Relaxed surfaces of YNb3Se6 (P6322)

Miller indices refer to the conventional cell with roughly a = 6.0 Å, c = 14.7 Å. A slab's termination, or an adsorbate's site, needn't be the most stable one. Unless it was free, the lattice is the bulk crystal's, which may come from another functional.

A (0001) slab (12 Nb, 24 Se and 4 Y atoms), relaxed in r2SCAN:
40
Lattice="6.0786 0 0 0 10.5285 0 0 0 29.6056" pbc="T T F"
Y 3.013 8.778 8.025
Se 5.159 8.772 9.55
Se 1.987 0.112 9.565
Se 5.055 1.781 9.561
Se 2.032 3.505 9.571
Se 5.063 5.24 9.556
Se 1.985 6.911 9.558
Nb 6.05 0.037 11.223
Nb 3.064 1.797 11.242
Nb 0.003 3.51 11.213
Nb 3.065 5.224 11.218
Nb 6.052 6.98 11.236
Nb 3.037 8.773 11.199
Se 5.108 1.771 12.91
Se 2.005 3.549 12.907
Se 5.051 5.217 12.904
Se 2.066 7.008 12.858
Se 5.039 8.803 12.868
Se 2.006 10.503 12.863
Y 3.022 1.754 14.809
Y 0.017 7.018 14.797
Se 0.973 1.743 16.747
Se 4.079 3.539 16.737
Se 1.034 5.239 16.743
Se 4.01 7.035 16.696
Se 1.035 8.813 16.699
Se 4.067 10.482 16.701
Nb 3.066 1.716 18.37
Nb 0.003 3.509 18.407
Nb 3.068 5.301 18.382
Nb 6.054 7.061 18.364
Nb 3.037 8.774 18.393
Nb 6.053 10.488 18.388
Se 1.055 1.647 20.047
Se 1.052 5.376 20.041
Se 4.063 7.045 20.045
Se 1.007 8.769 20.035
Se 4.055 10.504 20.05
Se 3.959 3.507 20.056
Y 0.026 3.514 21.58

A (0001) slab (6 Nb, 12 Se and 2 Y atoms), relaxed in r2SCAN with the first 10 atoms held:
20
Lattice="6.0786 0 0 -3.0393 5.2642 0 0 0 27.6889" pbc="T T F"
Nb 0 0 11.226
Nb 3.039 1.755 11.244
Nb 0 3.509 11.209
Se -0.971 1.758 12.886
Se 2.003 3.544 12.886
Se -1.031 5.227 12.886
Y 3.039 1.755 14.803
Se 0.971 1.758 16.72
Se -2.003 3.544 16.72
Se 1.031 5.227 16.72
Y 0 3.509 7.812
Se 2.003 0.047 9.544
Se 5.036 1.711 9.544
Se 2.079 3.506 9.544
Nb 0 0 18.4
Nb 3.039 1.755 18.373
Nb 0 3.509 18.402
Se 4.05 0.006 20.018
Se 1.02 1.754 20.018
Se 4.048 3.504 20.018

A (11-20) slab (24 Nb, 48 Se and 8 Y atoms), relaxed in r2SCAN:
80
Lattice="10.5285 0 0 0 14.3056 0 0 0 28.5538" pbc="T T F"
Se 8.805 1.187 7.592
Se 3.2 13.162 8.057
Se 3.534 8.398 8.446
Se 6.983 5.73 8.481
Se 0.072 5.418 8.68
Se 10.493 8.753 8.663
Y 8.735 3.436 9.368
Y 1.903 10.665 9.413
Nb 8.778 0.081 9.749
Nb 8.801 6.994 9.791
Nb 5.241 7.059 9.785
Nb 1.728 7.163 9.798
Nb 4.829 14.052 9.932
Nb 1.925 14.093 10.116
Se 6.938 12.593 10.506
Se 6.822 1.542 10.614
Se 10.456 12.498 10.581
Se 0.054 1.603 10.729
Se 3.467 1.72 10.734
Se 3.49 12.284 11.162
Se 5.228 8.793 11.598
Se 8.746 8.776 11.612
Se 1.744 5.433 11.675
Se 5.207 5.393 11.661
Se 8.756 5.355 11.739
Se 1.735 8.842 11.711
Nb 6.979 7.098 12.629
Nb 10.509 7.116 12.641
Y 6.976 10.729 12.65
Nb 3.473 7.141 12.71
Nb 6.99 14.233 12.7
Nb 10.446 14.229 12.72
Nb 3.457 14.264 12.787
Y 3.459 3.548 12.886
Se 8.719 1.601 13.658
Se 1.629 1.614 13.795
Se 5.301 1.61 13.78
Se 8.757 12.576 13.78
Se 1.676 12.654 13.834
Se 5.234 12.637 13.865
Se 10.498 8.797 14.633
Se 0.037 5.519 14.717
Se 6.893 5.514 14.702
Se 6.94 8.78 14.663
Se 3.493 8.858 14.717
Se 3.455 5.527 14.839
Y 8.723 3.58 15.611
Nb 8.721 7.17 15.711
Nb 1.725 7.201 15.797
Nb 5.182 7.205 15.777
Y 1.712 10.705 15.847
Nb 8.737 14.293 15.788
Nb 1.715 0.03 15.868
Nb 5.244 0.013 15.856
Se 7.008 1.695 16.822
Se 10.471 1.736 16.837
Se 3.492 1.773 16.758
Se 7 12.592 16.786
Se 10.492 12.641 16.899
Se 3.482 12.658 16.885
Se 8.754 9.15 17.336
Se 8.731 5.408 17.763
Se 5.319 5.525 17.768
Se 1.557 5.586 17.884
Se 5.192 8.936 17.916
Se 1.674 8.841 17.991
Nb 7.189 7.341 18.381
Nb 10.093 7.382 18.565
Nb 3.537 0.134 18.706
Nb 10.505 0.069 18.712
Nb 3.514 7.047 18.748
Nb 6.992 14.271 18.699
Y 3.471 3.692 19.13
Y 7.167 10.769 19.084
Se 5.336 1.711 19.817
Se 5.229 12.681 19.834
Se 1.719 1.398 20.017
Se 8.798 13.036 20.051
Se 8.465 8.272 20.44
Se 3.541 5.941 20.905

A (11-24) slab (30 Nb, 60 Se and 10 Y atoms), relaxed in r2SCAN:
100
Lattice="10.5285 0 0 0 18.7736 0 0 0 25.5659" pbc="T T F"
Se 1.715 7.529 7.257
Se 3.547 16.868 7.383
Se 0.114 17.329 7.474
Se 6.992 17.372 7.473
Se 8.772 13.527 7.781
Se 1.764 13.031 7.852
Se 5.307 13.157 7.859
Y 8.847 0.552 8.294
Se 5.215 7.21 8.251
Se 8.851 7.295 8.318
Y 1.761 10.121 8.362
Se 7.015 2.952 8.522
Se 0.001 3.051 8.503
Se 3.467 3.157 8.52
Nb 7.067 5.51 8.522
Nb 0.403 5.608 8.505
Nb 3.021 5.649 8.547
Nb 0.258 15.082 8.48
Nb 6.787 15.135 8.503
Nb 3.511 14.839 8.638
Se 10.454 11.046 10.136
Se 7.036 11.096 10.078
Se 8.81 15.706 10.063
Y 3.49 17.781 10.114
Y 6.994 8.236 10.247
Se 3.568 10.977 10.211
Nb 8.768 13.042 10.441
Nb 8.709 3.519 10.494
Nb 1.741 3.57 10.512
Nb 5.307 3.577 10.464
Se 1.743 15.546 10.47
Se 5.271 15.582 10.481
Nb 1.78 12.9 10.571
Nb 5.253 12.944 10.56
Se 1.691 1 10.875
Se 5.305 1.008 10.877
Se 10.413 5.453 10.923
Se 8.759 0.932 10.986
Se 7.021 5.436 11.014
Se 3.583 5.496 10.955
Se 1.74 8.999 12.386
Se 8.773 8.972 12.42
Se 0 13.431 12.384
Se 7.015 13.453 12.387
Se 5.254 8.955 12.451
Se 3.515 13.422 12.473
Nb 3.504 1.557 12.729
Nb 7.012 10.887 12.745
Nb 7.012 1.528 12.821
Nb 10.517 1.541 12.797
Y 1.71 6.208 12.783
Nb 3.504 10.858 12.837
Nb 10.517 10.874 12.769
Y 8.785 15.594 12.783
Se 8.773 3.443 13.146
Se 5.254 3.46 13.115
Se 3.515 17.767 13.093
Se 1.74 3.416 13.18
Se 7.015 17.736 13.179
Se 0 17.757 13.182
Se 3.583 6.919 14.611
Se 7.021 6.979 14.552
Se 10.413 6.962 14.643
Se 8.759 11.483 14.58
Se 1.691 11.415 14.691
Se 5.305 11.407 14.689
Nb 5.253 18.245 15.006
Nb 1.78 18.289 14.995
Nb 1.741 8.845 15.054
Nb 5.307 8.838 15.102
Nb 8.709 8.896 15.072
Se 1.743 15.643 15.096
Se 5.271 15.606 15.085
Nb 8.768 18.146 15.125
Y 6.994 4.179 15.319
Se 3.568 1.438 15.354
Se 10.454 1.37 15.43
Se 7.036 1.319 15.488
Y 3.49 13.408 15.451
Se 8.81 15.483 15.503
Nb 3.511 16.35 16.928
Nb 3.021 6.767 17.019
Nb 7.067 6.905 17.043
Se 3.467 9.258 17.046
Se 7.015 9.463 17.044
Nb 0.403 6.807 17.061
Se 0.001 9.364 17.063
Nb 0.258 16.107 17.086
Nb 6.787 16.054 17.063
Y 1.761 2.294 17.204
Se 8.851 5.12 17.248
Se 5.215 5.205 17.314
Y 8.847 11.863 17.272
Se 5.307 18.031 17.707
Se 1.764 18.158 17.714
Se 8.772 17.661 17.785
Se 6.992 13.817 18.093
Se 0.114 13.86 18.092
Se 3.547 14.321 18.183
Se 1.715 4.886 18.309

A (10-13) slab (36 Nb, 72 Se and 12 Y atoms), relaxed in r2SCAN with the first 46 atoms held:
120
Lattice="12.1572 0 0 3.0393 21.3087 0 0 0 26.0026" pbc="T T F"
Nb 3.039 0.901 11.234
Nb 9.118 0.901 11.234
Se 5.107 19.792 11.184
Se 11.186 19.792 11.184
Se 2.068 3.317 11.284
Se 8.147 3.317 11.284
Se 4.071 8.462 11.796
Se 10.149 8.462 11.796
Nb 3.039 10.893 11.81
Nb 9.118 10.893 11.81
Se 4.011 13.317 11.877
Se 10.089 13.317 11.877
Se 8.081 18.468 12.384
Se 14.16 18.468 12.384
Nb 3.039 20.897 12.399
Nb 9.118 20.897 12.399
Se 5.047 1.987 12.49
Se 11.126 1.987 12.49
Y 6.079 4.602 12.707
Y 12.157 4.602 12.707
Se 1.036 7.215 12.926
Se 7.115 7.215 12.926
Nb 6.079 9.604 13.001
Nb 12.157 9.604 13.001
Se 7.115 11.993 13.077
Se 13.194 11.993 13.077
Y 6.079 14.606 13.296
Y 12.157 14.606 13.296
Se 5.047 17.221 13.513
Se 11.126 17.221 13.513
Se 2.003 0.74 13.619
Se 8.081 0.74 13.619
Nb 6.079 19.62 13.603
Nb 12.157 19.62 13.603
Se 4.011 5.891 14.125
Se 10.089 5.891 14.125
Nb 3.039 8.315 14.192
Nb 9.118 8.315 14.192
Se 4.071 10.746 14.206
Se 10.149 10.746 14.206
Se 8.147 15.891 14.718
Se 14.225 15.891 14.718
Nb 3.039 18.308 14.768
Nb 9.118 18.308 14.768
Se 8.147 20.725 14.818
Se 14.225 20.725 14.818
Se 2.668 5.865 7.525
Se 11.235 2.717 7.569
Se 13.353 17.348 7.873
Se 7.251 17.411 7.885
Se 7.034 12.749 8.066
Se 13.132 12.725 8.074
Nb 12.536 4.83 8.199
Se 8.371 5.759 8.226
Se 11.856 7.463 8.322
Nb 6.495 15.184 8.604
Nb 12.525 15.151 8.576
Se 2.067 1.251 8.718
Se 8.088 1.251 8.735
Nb 9.203 3.578 8.966
Nb 2.643 3.73 8.96
Se 4.12 15.744 9.113
Se 10.162 15.747 9.096
Y 9.363 8.272 9.194
Se 10.117 11.152 9.338
Se 4.063 11.189 9.375
Nb 2.938 13.493 9.607
Nb 8.996 13.491 9.6
Y 9.026 18.346 9.797
Y 2.946 18.365 9.795
Se 5.081 4.489 9.853
Y 1.978 7.353 9.87
Se 8.113 21.106 9.934
Se 14.193 21.108 9.939
Nb 12.155 2.245 10.058
Nb 6.113 2.175 10.188
Se 11.084 4.688 10.26
Se 7.079 9.839 10.534
Se 13.153 9.919 10.564
Nb 6.118 12.34 10.6
Nb 12.184 12.356 10.571
Se 7.25 14.83 10.884
Se 13.315 14.85 10.85
Se 7.249 4.38 15.119
Se 1.16 4.356 15.152
Nb 6.117 6.87 15.402
Nb 12.185 6.851 15.432
Se 13.152 9.288 15.439
Se 7.079 9.37 15.469
Se 11.083 14.519 15.742
Nb 6.114 17.037 15.815
Nb 12.154 16.961 15.945
Y 1.978 11.853 16.131
Se 5.074 19.417 16.068
Se 11.154 19.403 16.064
Y 9.018 0.831 16.212
Y 2.954 0.874 16.201
Se 5.083 14.723 16.151
Nb 2.937 5.72 16.396
Nb 8.998 5.714 16.403
Se 4.062 8.022 16.629
Se 10.117 8.054 16.664
Y 9.363 10.934 16.808
Se 4.124 3.473 16.896
Se 10.158 3.452 16.901
Nb 2.642 15.477 17.043
Nb 9.202 15.629 17.037
Se 8.09 17.957 17.268
Se 14.224 17.956 17.285
Nb 6.504 4.027 17.402
Nb 12.517 4.053 17.423
Se 11.856 11.743 17.681
Se 8.371 13.447 17.777
Nb 12.536 14.376 17.803
Se 0.971 6.478 17.929
Se 7.037 6.463 17.937
Se 7.251 1.802 18.125
Se 1.193 1.854 18.122
Se 11.236 16.489 18.433
Se 2.668 13.341 18.476
